Computed properties of CaSnSb2 (I-42d)

CaSnSb2 was modelled from MgSnSb2 (I-42d; itself a constructed crystal) by replacing Mg by Ca.

Method
PBEsol: plane-wave DFT (VASP), gave the structure
HSE06: hybrid DFT (VASP), at the PBEsol geometry
PET-OMAD-S: machine-learned potential, relaxed for itself

Computing times, on virtual CPUs of a shared Intel Xeon server
Method | k-points | One run
PBEsol (VASP) | 7×7×7 | 2.8 min on 2 CPUs
HSE06 (VASP) | 6×6×6 | 24 min on 16 CPUs
PET-OMAD-S | n/a | under 1 s on 1 CPU
One run is the wall time to compute the 8-atom cell from scratch, at fixed geometry with those k-points, plus any analysis of its bands, orbitals and charges, which differs between methods. HSE06 (VASP) takes its exact exchange from every second k-point along each axis.

The cell's proportions changed by 53% as it relaxed. A machine-learned potential finds that this structure, once disturbed, distorts and gains at least 49 meV per atom. Spin-orbit coupling is left out of the properties listed below, though the crystal holds Sb.

Structure
data_CaSnSb2
_symmetry_space_group_name_H-M 'I-42d'
_symmetry_Int_Tables_number 122
_cell_length_a 7.596
_cell_length_b 7.596
_cell_length_c 9.767
_cell_angle_alpha 90
_cell_angle_beta 90
_cell_angle_gamma 90
loop_
_atom_site_label
_atom_site_fract_x
_atom_site_fract_y
_atom_site_fract_z
Ca1 0 0 0
Sn1 0 0 0.5
Sb1 0.25 0.2137 0.375

Ca has 4 Sb at 3.13 Å; Sn has 4 Sb at 2.78 Å.

Properties
Method | Band gap (eV) | Formation energy (eV/atom) | Volume per atom (Å³) | Highest TO phonon at Γ (cm⁻¹)
PBEsol | 0.14 | −0.269 | 35.22 | 195
HSE06 | 0.63 | n/a | n/a | n/a
PET-OMAD-S | n/a | −0.279 | 34.86 | 204

BEEF-vdW in the program VASP has no result, as it relaxes the crystal to another structure. The hybrid ωB97X in the program VASP has no result, as it relaxes the crystal to another structure.

Stability
At 0 K, PBEsol finds it unstable against strain.